Relaxed surfaces of LaSrMg2O3F3 (Pmc21)

Miller indices refer to the conventional cell with roughly a = 7.9 Å, b = 5.6 Å, c = 5.6 Å. A slab's termination, or an adsorbate's site, needn't be the most stable one. Unless it was free, the lattice is the bulk crystal's, which may come from another functional.

A (100) slab (24 F, 8 La, 16 Mg, 24 O and 8 Sr atoms), relaxed in r2SCAN with the first 36 atoms held:
80
Lattice="5.7029 0 0 0 11.2022 0 0 0 31.2871" pbc="T T F"
O 2.654 0.793 13.269
La 0.228 1.528 13.269
La 3.08 4.073 13.269
O 5.505 4.808 13.269
O 2.654 6.395 13.269
La 0.228 7.129 13.269
La 3.08 9.674 13.269
O 5.505 10.409 13.269
O 4.534 2.568 14.954
O 1.682 3.033 14.954
O 4.534 8.169 14.954
O 1.682 8.635 14.954
Mg 2.894 1.441 15.131
Mg 0.043 4.161 15.131
Mg 2.894 7.042 15.131
Mg 0.043 9.762 15.131
F 1.233 0.195 15.644
F 4.085 5.406 15.644
F 1.233 5.797 15.644
F 4.085 11.007 15.644
Sr 5.473 1.494 17.18
F 2.922 1.655 17.18
F 0.071 3.946 17.18
Sr 2.621 4.107 17.18
Sr 5.473 7.095 17.18
F 2.922 7.256 17.18
F 0.071 9.547 17.18
Sr 2.621 9.708 17.18
F 1.233 0.195 18.717
F 4.085 5.406 18.717
F 1.233 5.797 18.717
F 4.085 11.007 18.717
Mg 2.894 1.441 19.229
Mg 0.043 4.161 19.229
Mg 2.894 7.042 19.229
Mg 0.043 9.762 19.229
F 1.21 5.766 7.989
F 4.061 11.037 7.989
F 2.815 1.869 9.346
F 5.666 3.732 9.346
F 3.112 7.352 9.313
F 0.26 9.451 9.313
Sr 5.249 1.351 9.356
Sr 2.398 4.25 9.356
Sr 5.559 7.071 9.382
Sr 2.708 9.732 9.382
F 1.208 0.221 10.827
F 4.059 5.38 10.827
F 1.21 5.804 10.905
F 4.062 10.999 10.905
Mg 2.833 1.493 11.391
Mg 5.685 4.108 11.391
Mg 2.938 7.058 11.393
Mg 0.086 9.745 11.393
O 4.516 2.515 11.621
O 1.665 3.086 11.621
O 4.582 8.163 11.583
O 1.73 8.64 11.583
O 4.503 2.59 19.376
O 1.652 3.011 19.376
O 4.518 8.195 19.403
O 1.667 8.609 19.403
O 2.68 0.78 21.103
La 0.134 1.551 21.074
La 2.985 4.05 21.074
O 5.532 4.821 21.103
O 2.704 6.348 21.115
La 0.283 7.132 21.07
La 3.134 9.671 21.07
O 5.556 10.455 21.115
O 1.75 8.4 22.625
O 4.601 8.403 22.625
O 4.309 2.555 22.655
O 1.458 3.046 22.655
Mg 2.661 1.558 22.919
Mg 5.513 4.044 22.919
Mg 3.212 7.112 22.873
Mg 0.361 9.691 22.873
F 1.393 0.086 23.498
F 4.244 5.515 23.498

A (010) slab (12 F, 4 La, 8 Mg, 12 O and 4 Sr atoms), relaxed in r2SCAN with the first 16 atoms held:
40
Lattice="5.7029 0 0 0 7.8235 0 0 0 28.429" pbc="T T F"
F 2.922 3.912 12.559
La 0.228 0 12.686
Sr 5.473 3.912 12.721
Mg 2.894 1.863 12.774
Mg 2.894 5.961 12.774
O 2.654 0 13.421
F 1.233 2.375 14.019
F 1.233 5.449 14.019
F 4.085 2.375 14.41
F 4.085 5.449 14.41
O 5.505 0 15.008
La 3.08 0 15.743
Mg 0.043 1.863 15.655
Sr 2.621 3.912 15.708
Mg 0.043 5.961 15.655
F 0.071 3.912 15.87
F 3.921 2.019 9.009
F 3.921 5.805 9.009
O 0.498 0 9.489
F 0.155 3.912 9.946
La 2.734 0 10.04
Mg 5.642 1.811 10.056
Sr 2.79 3.912 10.135
Mg 5.642 6.013 10.056
O 1.678 1.815 11.162
O 1.678 6.009 11.162
O 4.564 1.704 11.703
O 4.564 6.119 11.703
O 1.713 1.704 16.726
O 1.713 6.119 16.726
O 4.529 1.815 17.267
O 4.529 6.009 17.267
Sr 5.641 3.912 18.294
La 5.586 0 18.389
Mg 2.79 1.811 18.373
Mg 2.79 6.013 18.373
F 3.007 3.912 18.483
O 3.349 0 18.94
F 1.069 2.019 19.42
F 1.069 5.805 19.42

A (100) slab (12 F, 4 La, 8 Mg, 12 O and 4 Sr atoms), relaxed in r2SCAN with the first 16 atoms held:
40
Lattice="5.6011 0 0 0 5.7029 0 0 0 29.7503" pbc="T T F"
O 2.568 1.682 13.418
O 3.033 4.534 13.418
Mg 1.441 0.043 13.595
Mg 4.161 2.894 13.595
F 5.406 1.233 14.107
F 0.195 4.085 14.107
F 1.655 0.071 15.644
Sr 1.494 2.621 15.644
F 3.946 2.922 15.644
Sr 4.107 5.473 15.644
F 5.406 1.233 17.18
F 0.195 4.085 17.18
Mg 1.441 0.043 17.692
Mg 4.161 2.894 17.692
O 2.568 1.682 17.87
O 3.033 4.534 17.87
F 1.687 0.124 7.782
F 3.914 2.976 7.782
Sr 1.525 2.616 7.96
Sr 4.076 5.468 7.96
F 5.408 1.263 9.304
F 0.193 4.115 9.304
Mg 1.451 0.045 9.876
Mg 4.15 2.897 9.876
O 2.547 1.706 10.013
O 3.054 4.557 10.013
O 4.804 2.655 11.717
O 0.797 5.507 11.717
La 4.079 0.224 11.823
La 1.522 3.076 11.823
O 4.786 2.707 19.533
O 0.815 5.558 19.533
La 4.104 0.173 19.712
La 1.497 3.025 19.712
O 2.729 1.536 21.134
O 2.872 4.387 21.134
Mg 1.376 0.045 21.46
Mg 4.225 2.896 21.46
F 5.506 1.344 21.804
F 0.095 4.195 21.804

A (110) slab (18 F, 6 La, 12 Mg, 18 O and 6 Sr atoms), relaxed in r2SCAN:
60
Lattice="5.7029 0 0 0 9.6218 0 0 0 31.1652" pbc="T T F"
F 0.09 2.216 8.006
Mg 0.112 3.81 9.04
O 5.326 5.662 9.403
Sr 5.453 0.703 9.8
F 1.253 8.407 9.997
O 1.73 3.654 10.095
La 3.144 5.507 10.08
F 4.156 8.214 10.211
O 4.556 3.119 10.391
Mg 0.037 7.04 10.827
Mg 2.899 2.522 11.195
F 1.306 1.256 11.634
O 1.624 6.224 11.838
F 4.021 0.991 11.967
La 0.234 4.056 12.126
O 4.451 6.012 12.134
Sr 2.617 8.599 12.134
F 0.063 8.6 12.347
O 2.654 3.578 12.799
Mg 2.875 5.479 13.272
Mg 0.049 0.735 13.356
O 5.509 2.609 13.97
F 2.923 7.265 14.204
Sr 5.492 7.195 14.319
O 1.67 0.225 14.399
La 3.092 2.181 14.61
F 1.218 5.173 14.56
F 4.119 4.957 14.85
O 4.531 9.585 14.768
Mg 0.041 3.788 15.585
Mg 2.892 8.775 15.58
F 1.267 7.606 16.315
O 1.68 2.978 16.398
La 0.241 0.76 16.555
F 4.07 7.39 16.606
O 4.521 2.716 16.767
Sr 2.641 5.368 16.847
F 0.071 5.298 16.961
O 2.658 0.332 17.196
Mg 2.901 2.206 17.809
Mg 0.024 7.084 17.893
O 5.505 8.985 18.367
F 2.914 3.963 18.818
Sr 5.468 3.964 19.031
O 1.599 6.551 19.031
La 3.086 8.507 19.039
F 1.17 1.95 19.199
O 4.476 6.339 19.327
F 4.158 1.685 19.531
Mg 0.048 0.419 19.97
Mg 2.889 5.523 20.339
O 1.704 9.444 20.774
F 1.304 4.349 20.954
La 0.292 7.056 21.085
O 4.581 8.909 21.07
F 4.104 4.156 21.168
Sr 2.602 2.238 21.365
O 2.474 6.901 21.762
Mg 2.964 8.753 22.125
F 2.941 0.725 23.16

A (211) slab (24 F, 8 La, 16 Mg, 24 O and 8 Sr atoms), relaxed in r2SCAN with the first 32 atoms held:
80
Lattice="7.9935 0 0 -0.144 11.184 0 0 0 26.567" pbc="T T F"
F 5.086 0.438 11.36
Sr 0.883 9.086 11.692
Mg 7.015 6.02 11.826
Mg 3.074 6.061 11.786
Sr 4.748 8.991 11.785
Mg 7.143 0.599 11.919
La 5.303 3.282 11.899
O 5.034 5.691 11.9
Mg 3.09 0.558 11.959
La 1.126 3.151 12.027
F 1.017 6.616 11.959
O 1.109 0.477 12.286
O 3.372 2.312 12.849
F 6.702 9.995 12.953
O 7.395 4.501 13.065
F 3.245 7.59 13.156
F 6.884 7.33 13.411
O 6.518 1.693 13.455
O 3.326 10.47 13.451
F 2.777 4.989 13.552
F 1.017 8.766 14.155
Sr 4.951 6.23 14.487
Mg 3.09 3.164 14.621
Mg 7.143 3.205 14.581
Sr 0.823 6.135 14.58
La 1.378 0.426 14.695
O 1.109 2.835 14.696
Mg 3.074 8.928 14.714
La 5.195 0.296 14.822
F 5.086 3.761 14.754
Mg 7.015 8.887 14.754
O 5.034 8.805 15.082
F 7.011 1.526 7.966
O 2.996 5.35 8.141
F 2.907 10.778 8.062
O 6.792 6.984 8.172
F 1.116 3.074 8.605
Sr 5.01 0.775 8.979
Mg 6.999 8.683 9.018
F 5.032 9.351 9.014
Sr 0.971 0.563 9.06
Mg 3.009 3.632 9.131
La 1.118 6.216 9.075
O 0.962 8.824 9.134
Mg 2.913 9.052 9.088
Mg 7.091 3.233 9.18
La 5.065 5.963 9.156
O 5.018 3.322 9.319
F 2.876 1.679 10.076
O 7.33 4.982 10.096
O 3.297 7.459 10.238
F 7.06 10.463 10.218
O 7.348 2.094 10.709
F 2.862 10.242 10.658
O 2.445 4.523 10.765
F 6.764 7.844 10.841
O 7.313 10.624 15.604
F 2.838 7.112 15.656
O 3.452 1.636 15.774
F 7.213 4.715 15.841
O 7.287 7.537 16.267
O 2.488 10.059 16.308
F 6.942 2.093 16.405
F 3.113 4.439 16.384
Sr 4.997 3.115 17.347
Sr 1.075 3.337 17.346
F 5.083 5.92 17.275
O 5.171 0.126 17.412
Mg 7.193 0.115 17.432
Mg 3.193 0.523 17.362
Mg 7.189 5.882 17.378
Mg 3.031 6.21 17.457
La 5.166 8.878 17.493
F 1.061 0.837 17.584
O 1.131 5.9 17.62
La 1.073 8.588 17.59
O 3.278 7.926 18.324
F 6.921 4.19 18.398
O 7.236 9.599 18.427
F 3.108 2.228 18.478

A (210) slab (24 F, 8 La, 16 Mg, 24 O and 8 Sr atoms), relaxed in r2SCAN:
80
Lattice="5.7029 0 0 0 13.6637 0 0 0 29.7798" pbc="T T F"
F 0.023 0.967 7.961
F 1.243 10.647 8.802
F 4.336 10.444 8.858
Sr 5.517 12.587 9.206
Mg 0.037 9.131 9.342
La 0.359 5.879 9.364
Mg 0.084 2.044 9.517
O 2.502 5.121 9.62
O 1.536 7.894 9.756
O 4.612 7.639 10.003
O 1.64 1.426 10.444
O 5.467 3.816 10.353
O 4.493 1.015 10.544
Mg 2.968 6.807 10.573
Sr 2.726 9.989 10.647
La 3.025 3.271 10.938
Mg 2.887 0.071 11.119
F 0.092 10.002 11.096
F 1.303 12.377 11.146
F 4.035 12.061 11.261
F 1.115 5.955 11.874
F 4.063 5.652 12.028
F 2.926 8.07 12.264
Mg 5.693 4.353 12.392
Sr 5.506 7.984 12.435
La 0.208 1.149 12.532
Mg 0.09 11.308 12.571
O 1.632 3.338 12.927
O 2.649 0.506 12.985
O 4.47 3.004 13.166
O 1.669 10.471 13.408
O 4.533 10.114 13.617
O 5.519 12.869 13.761
Mg 2.879 2.158 14.021
Sr 2.609 5.472 14.066
Mg 2.899 9.067 14.083
F 0.034 5.34 14.228
La 3.096 12.236 14.208
F 1.293 7.695 14.416
F 4.066 7.413 14.606
F 1.215 1.434 15.174
F 4.145 1.152 15.364
F 2.886 3.507 15.552
La 0.245 10.274 15.572
Sr 5.46 3.374 15.714
Mg 0.047 13.443 15.696
Mg 0.028 6.689 15.759
O 2.668 9.641 16.019
O 1.682 12.396 16.163
O 4.521 12.04 16.372
O 1.619 5.843 16.613
O 5.501 8.341 16.795
O 4.484 5.509 16.853
La 3.06 7.698 17.248
Mg 2.942 11.202 17.209
Sr 2.654 0.863 17.345
Mg 2.842 4.494 17.387
F 0.075 0.776 17.515
F 1.211 3.194 17.752
F 3.967 2.892 17.906
F 1.183 10.449 18.519
F 4.154 10.134 18.634
Mg 0.035 8.775 18.661
F 2.943 12.509 18.683
La 0.173 5.576 18.842
Sr 5.577 12.521 19.133
Mg 0.116 2.04 19.206
O 1.642 7.832 19.235
O 4.491 7.421 19.336
O 2.616 5.031 19.427
O 1.761 1.207 19.777
O 4.387 0.953 20.024
O 5.354 3.725 20.16
Mg 2.935 6.803 20.263
La 3.211 2.967 20.416
Mg 2.889 13.38 20.437
Sr 2.665 9.924 20.573
F 1.485 12.066 20.922
F 4.095 11.864 20.978
F 2.874 7.88 21.818

A (100) slab (24 F, 8 La, 16 Mg, 24 O and 8 Sr atoms), relaxed in r2SCAN:
80
Lattice="5.7029 0 0 0 11.2022 0 0 0 31.2871" pbc="T T F"
F 3.024 7.313 7.574
F 0.172 9.49 7.574
Sr 5.579 7.191 8.113
Sr 2.728 9.612 8.113
F 1.45 0.102 9.304
F 4.301 5.499 9.304
F 1.274 5.625 9.259
F 4.126 11.179 9.259
Mg 2.857 6.912 9.733
Mg 0.006 9.891 9.733
O 1.472 8.444 9.838
O 4.324 8.359 9.838
Mg 2.904 1.476 9.995
Mg 0.053 4.125 9.995
O 4.4 2.714 10.323
O 1.549 2.887 10.323
O 2.659 6.488 11.668
La 0.219 7.18 11.727
La 3.07 9.623 11.727
O 5.511 10.315 11.668
O 2.696 0.671 11.787
La 0.176 1.511 11.755
La 3.027 4.09 11.755
O 5.547 4.93 11.787
O 4.507 8.188 13.402
O 1.656 8.615 13.402
O 4.495 2.599 13.453
O 1.643 3.002 13.453
Mg 2.88 1.43 13.607
Mg 0.028 4.171 13.607
Mg 2.886 7.032 13.585
Mg 0.034 9.771 13.585
F 1.22 0.177 14.112
F 4.072 5.424 14.112
F 1.254 5.8 14.101
F 4.105 11.004 14.101
Sr 5.477 1.504 15.635
Sr 2.625 4.097 15.635
F 2.917 7.249 15.631
F 0.066 9.554 15.631
F 2.917 1.648 15.656
F 0.066 3.953 15.656
Sr 5.477 7.105 15.652
Sr 2.625 9.698 15.652
F 1.254 0.199 17.186
F 4.105 5.402 17.186
F 1.22 5.778 17.175
F 4.072 11.025 17.175
Mg 2.886 1.431 17.702
Mg 0.034 4.17 17.702
Mg 2.88 7.031 17.68
Mg 0.028 9.772 17.68
O 4.495 8.2 17.834
O 1.643 8.603 17.834
O 4.507 2.587 17.886
O 1.656 3.014 17.886
O 2.696 6.272 19.5
La 0.176 7.112 19.532
La 3.027 9.692 19.532
O 5.547 10.531 19.5
O 2.659 0.887 19.619
La 0.219 1.579 19.56
La 3.07 4.022 19.56
O 5.511 4.714 19.619
O 4.4 8.315 20.964
O 1.549 8.488 20.964
Mg 2.904 7.077 21.292
Mg 0.053 9.726 21.292
O 1.472 2.843 21.449
O 4.324 2.758 21.449
Mg 2.857 1.311 21.554
Mg 0.006 4.29 21.554
F 1.274 0.024 22.028
F 4.126 5.577 22.028
F 1.45 5.703 21.983
F 4.301 11.1 21.983
Sr 5.579 1.59 23.174
Sr 2.728 4.011 23.174
F 3.024 1.712 23.713
F 0.172 3.889 23.713
